Relaxed structures from a DFT study of the gas-phase abstraction ZrF4 + CH3 → ZrF3 + CH3F

They can include metastable forms and fragments. Learned potentials proposed many of the starting structures.

A free molecule (3 F and 1 Zr atoms, doublet), relaxed in ωB97X-D3(BJ):
4
pbc="F F F"
Zr 0.001 -0.005 0.005
F 1.638 0.961 0.222
F -0.104 -1.433 -1.263
F -1.535 0.477 1.037

The reactants' complex (1 C, 4 F, 3 H and 1 Zr atoms, doublet), relaxed in ωB97X-D3(BJ):
9
pbc="F F F"
Zr 1.205 -0.202 -0.298
F 1.244 0.252 1.556
F 0.672 1.232 -1.44
F 0.344 -1.863 -0.676
F 3.027 -0.506 -0.743
C -1.556 0.26 0.384
H -1.589 -0.496 1.173
H -1.407 1.309 0.654
H -1.94 0.013 -0.61
